Relaxed surfaces of Pt3Ge (I4/mcm)

Miller indices refer to the conventional cell with roughly a = 5.5 Å, c = 7.9 Å. A slab's termination, or an adsorbate's site, needn't be the most stable one. Unless it was free, the lattice is the bulk crystal's, which may come from another functional.

A (101) slab (4 Ge and 12 Pt atoms), relaxed in r2SCAN with the first 8 atoms held:
16
Lattice="5.531 0 0 -2.7655 4.8581 0 0 0 21.5742" pbc="T T F"
Pt 1.059 4.256 9.384
Pt 0 1.642 9.65
Ge 2.765 1.642 9.65
Pt -1.707 3.886 9.917
Pt 1.707 2.681 11.657
Ge 0 0.068 11.924
Pt 2.765 0.068 11.924
Pt -1.059 2.312 12.191
Pt 4.575 1.053 7.209
Ge 0.227 3.167 7.186
Pt 2.692 3.101 7.462
Pt 1.767 0.447 7.611
Pt 0.999 1.263 13.964
Pt 2.839 3.467 14.112
Pt 3.722 0.657 14.365
Ge -0.227 3.4 14.388

A (101) slab (4 Ge and 12 Pt atoms), relaxed in r2SCAN with the first 8 atoms held:
16
Lattice="5.531 0 0 -2.7655 4.8581 0 0 0 21.5742" pbc="T T F"
Ge 0.227 3.167 5.936
Pt 4.575 1.053 5.959
Pt 2.692 3.101 6.212
Pt 1.767 0.447 6.361
Pt 1.059 4.256 8.134
Pt 0 1.642 8.4
Ge 2.765 1.642 8.4
Pt -1.707 3.886 8.667
Pt 1.705 2.778 10.378
Pt 2.715 0.142 10.604
Ge 0.152 0.082 10.801
Pt -0.982 2.279 10.928
Pt 1.115 1.306 12.784
Pt 2.935 3.463 12.875
Pt 3.811 0.633 13.066
Ge -0.145 3.397 13.143

A (101) slab with O added as an adsorbate (12 Ge, 1 O and 36 Pt atoms), relaxed in r2SCAN with the first 24 atoms held:
49
Lattice="-8.2965 4.8581 0 -8.2965 -4.8581 0 0 0 21.5742" pbc="T T F"
Ge -13.6 -1.691 5.936
Ge -8.069 -1.691 5.936
Ge -10.835 3.167 5.936
Pt -9.253 -3.805 5.959
Pt -12.018 1.053 5.959
Pt -6.487 1.053 5.959
Pt -11.136 -1.757 6.212
Pt -5.605 -1.757 6.212
Pt -8.37 3.101 6.212
Pt -14.826 0.447 6.361
Pt -9.295 0.447 6.361
Pt -3.764 0.447 6.361
Pt -12.769 -0.603 8.134
Pt -7.238 -0.603 8.134
Pt -1.707 -0.603 8.134
Ge -11.062 -3.216 8.4
Pt -8.296 -3.216 8.4
Ge -5.531 -3.216 8.4
Pt -11.062 1.642 8.4
Ge -8.296 1.642 8.4
Pt -5.531 1.642 8.4
Pt -10.003 -0.972 8.667
Pt -4.472 -0.972 8.667
Pt -7.238 3.886 8.667
Pt -12.128 -2.127 10.352
Pt -6.592 -2.088 10.36
Pt -9.368 2.764 10.377
Pt -8.332 0.166 10.578
Ge -8.246 -4.735 10.713
Pt -13.913 0.102 10.664
Pt -2.793 0.1 10.681
Ge -10.904 0.055 10.772
Ge -5.398 0.076 10.78
Pt -12.055 2.234 10.904
Pt -6.531 2.273 10.938
Pt -9.245 -2.483 11.002
Pt -7.117 -3.708 12.693
Pt -5.365 -1.404 12.841
Pt -10.011 1.3 12.784
Pt -4.484 1.314 12.774
Pt -8.188 3.406 12.847
Pt -11.044 -1.38 12.851
Ge -14.021 -1.42 13.129
Ge -2.905 -1.395 13.09
Pt -7.3 0.554 13.076
Pt -12.779 0.678 13.097
Pt -1.757 0.742 13.112
Ge -8.661 -1.387 13.32
O -8.456 -2.983 14.192

A (101) slab with O added as an adsorbate (12 Ge, 1 O and 36 Pt atoms), relaxed in r2SCAN with the first 24 atoms held:
49
Lattice="-8.2965 4.8581 0 -8.2965 -4.8581 0 0 0 21.5742" pbc="T T F"
Ge -13.6 -1.691 5.936
Ge -8.069 -1.691 5.936
Ge -10.835 3.167 5.936
Pt -9.253 -3.805 5.959
Pt -12.018 1.053 5.959
Pt -6.487 1.053 5.959
Pt -11.136 -1.757 6.212
Pt -5.605 -1.757 6.212
Pt -8.37 3.101 6.212
Pt -14.826 0.447 6.361
Pt -9.295 0.447 6.361
Pt -3.764 0.447 6.361
Pt -12.769 -0.603 8.134
Pt -7.238 -0.603 8.134
Pt -1.707 -0.603 8.134
Ge -11.062 -3.216 8.4
Pt -8.296 -3.216 8.4
Ge -5.531 -3.216 8.4
Pt -11.062 1.642 8.4
Ge -8.296 1.642 8.4
Pt -5.531 1.642 8.4
Pt -10.003 -0.972 8.667
Pt -4.472 -0.972 8.667
Pt -7.238 3.886 8.667
Pt -12.127 -2.075 10.361
Pt -6.618 -2.054 10.397
Pt -9.374 2.776 10.365
Pt -8.362 0.147 10.583
Pt -2.81 0.15 10.606
Pt -13.857 0.168 10.584
Ge -8.177 -4.785 10.765
Ge -10.98 0.129 10.752
Ge -5.371 0.054 10.824
Pt -9.279 -2.568 10.897
Pt -6.516 2.276 10.931
Pt -12.012 2.37 11.037
Pt -7.205 -3.645 12.745
Pt -4.428 1.36 12.727
Pt -5.488 -1.514 12.84
Pt -9.958 1.225 12.77
Pt -10.873 -1.412 12.851
Pt -8.182 3.425 12.883
Ge -8.423 -1.508 13.118
Pt -12.799 0.565 13.054
Pt -7.298 0.632 13.055
Pt -1.726 0.703 13.054
Ge -14.04 -1.473 13.183
Ge -2.627 -1.484 13.392
O -4.115 -1.482 14.353

A (101) slab with OH added as an adsorbate (12 Ge, 1 H, 1 O and 36 Pt atoms), relaxed in r2SCAN with the first 24 atoms held:
50
Lattice="-8.2965 4.8581 0 -8.2965 -4.8581 0 0 0 21.5742" pbc="T T F"
Ge -13.6 -1.691 5.936
Ge -8.069 -1.691 5.936
Ge -10.835 3.167 5.936
Pt -9.253 -3.805 5.959
Pt -12.018 1.053 5.959
Pt -6.487 1.053 5.959
Pt -11.136 -1.757 6.212
Pt -5.605 -1.757 6.212
Pt -8.37 3.101 6.212
Pt -14.826 0.447 6.361
Pt -9.295 0.447 6.361
Pt -3.764 0.447 6.361
Pt -12.769 -0.603 8.134
Pt -7.238 -0.603 8.134
Pt -1.707 -0.603 8.134
Ge -11.062 -3.216 8.4
Pt -8.296 -3.216 8.4
Ge -5.531 -3.216 8.4
Pt -11.062 1.642 8.4
Ge -8.296 1.642 8.4
Pt -5.531 1.642 8.4
Pt -10.003 -0.972 8.667
Pt -4.472 -0.972 8.667
Pt -7.238 3.886 8.667
Pt -12.119 -2.056 10.369
Pt -6.602 -2.071 10.385
Pt -9.357 2.79 10.372
Pt -2.833 0.145 10.601
Pt -13.88 0.15 10.602
Pt -8.315 0.156 10.592
Ge -8.144 -4.756 10.785
Ge -10.863 0.072 10.818
Ge -5.4 0.092 10.792
Pt -9.278 -2.584 10.918
Pt -12.032 2.26 10.93
Pt -6.503 2.304 10.927
Pt -4.408 1.334 12.749
Pt -7.218 -3.474 12.762
Pt -9.927 1.313 12.785
Pt -10.823 -1.391 12.867
Pt -5.367 -1.378 12.861
Pt -8.136 3.502 12.856
Ge -13.984 -1.454 13.132
Ge -2.908 -1.449 13.12
Pt -12.794 0.634 13.054
Pt -7.277 0.604 13.056
Pt -1.722 0.657 13.061
Ge -8.434 -1.451 13.637
O -8.484 -1.618 15.417
H -8.794 -2.489 15.689

A (101) slab with OH added as an adsorbate (12 Ge, 1 H, 1 O and 36 Pt atoms), relaxed in r2SCAN with the first 24 atoms held:
50
Lattice="-8.2965 4.8581 0 -8.2965 -4.8581 0 0 0 21.5742" pbc="T T F"
Ge -13.6 -1.691 5.936
Ge -8.069 -1.691 5.936
Ge -10.835 3.167 5.936
Pt -9.253 -3.805 5.959
Pt -12.018 1.053 5.959
Pt -6.487 1.053 5.959
Pt -11.136 -1.757 6.212
Pt -5.605 -1.757 6.212
Pt -8.37 3.101 6.212
Pt -14.826 0.447 6.361
Pt -9.295 0.447 6.361
Pt -3.764 0.447 6.361
Pt -12.769 -0.603 8.134
Pt -7.238 -0.603 8.134
Pt -1.707 -0.603 8.134
Ge -11.062 -3.216 8.4
Pt -8.296 -3.216 8.4
Ge -5.531 -3.216 8.4
Pt -11.062 1.642 8.4
Ge -8.296 1.642 8.4
Pt -5.531 1.642 8.4
Pt -10.003 -0.972 8.667
Pt -4.472 -0.972 8.667
Pt -7.238 3.886 8.667
Pt -12.131 -2.053 10.361
Pt -6.619 -2.063 10.403
Pt -9.371 2.76 10.361
Pt -8.368 0.136 10.603
Pt -13.881 0.169 10.572
Pt -2.815 0.162 10.586
Ge -16.484 0.063 10.769
Ge -10.964 0.129 10.762
Ge -5.382 0.077 10.777
Pt -9.283 -2.581 10.908
Pt -6.533 2.279 10.93
Pt -12.007 2.367 11.049
Pt -4.455 1.341 12.714
Pt -7.225 -3.668 12.759
Pt -5.537 -1.475 12.809
Pt -9.974 1.19 12.815
Pt -10.883 -1.439 12.866
Pt -8.21 3.411 12.892
Pt -12.812 0.534 13.029
Ge -8.421 -1.502 13.105
Pt -7.309 0.658 13.081
Pt -1.769 0.662 13.059
Ge -5.768 3.356 13.185
Ge -2.705 -1.523 13.257
O -4.095 -1.471 14.556
H -4.113 -0.575 14.93

A (101) slab (12 Ge and 36 Pt atoms), relaxed in r2SCAN with the first 24 atoms held:
48
Lattice="-8.2965 4.8581 0 -8.2965 -4.8581 0 0 0 21.5742" pbc="T T F"
Ge -13.6 -1.691 5.936
Ge -8.069 -1.691 5.936
Ge -10.835 3.167 5.936
Pt -9.253 -3.805 5.959
Pt -12.018 1.053 5.959
Pt -6.487 1.053 5.959
Pt -11.136 -1.757 6.212
Pt -5.605 -1.757 6.212
Pt -8.37 3.101 6.212
Pt -14.826 0.447 6.361
Pt -9.295 0.447 6.361
Pt -3.764 0.447 6.361
Pt -12.769 -0.603 8.134
Pt -7.238 -0.603 8.134
Pt -1.707 -0.603 8.134
Ge -11.062 -3.216 8.4
Pt -8.296 -3.216 8.4
Ge -5.531 -3.216 8.4
Pt -11.062 1.642 8.4
Ge -8.296 1.642 8.4
Pt -5.531 1.642 8.4
Pt -10.003 -0.972 8.667
Pt -4.472 -0.972 8.667
Pt -7.238 3.886 8.667
Pt -12.118 -2.07 10.378
Pt -6.585 -2.074 10.376
Pt -9.35 2.782 10.376
Pt -13.876 0.144 10.604
Pt -8.336 0.145 10.604
Pt -2.807 0.145 10.605
Ge -8.144 -4.766 10.795
Ge -10.902 0.089 10.801
Ge -5.369 0.091 10.797
Pt -9.275 -2.57 10.93
Pt -12.037 2.281 10.927
Pt -6.505 2.282 10.934
Pt -7.171 -3.543 12.776
Pt -9.939 1.313 12.784
Pt -4.409 1.322 12.779
Pt -10.889 -1.383 12.877
Pt -5.353 -1.383 12.868
Pt -8.126 3.475 12.87
Ge -8.439 -1.46 13.141
Ge -2.904 -1.457 13.147
Ge -13.972 -1.447 13.148
Pt -12.777 0.644 13.068
Pt -7.248 0.636 13.068
Pt -1.716 0.642 13.069
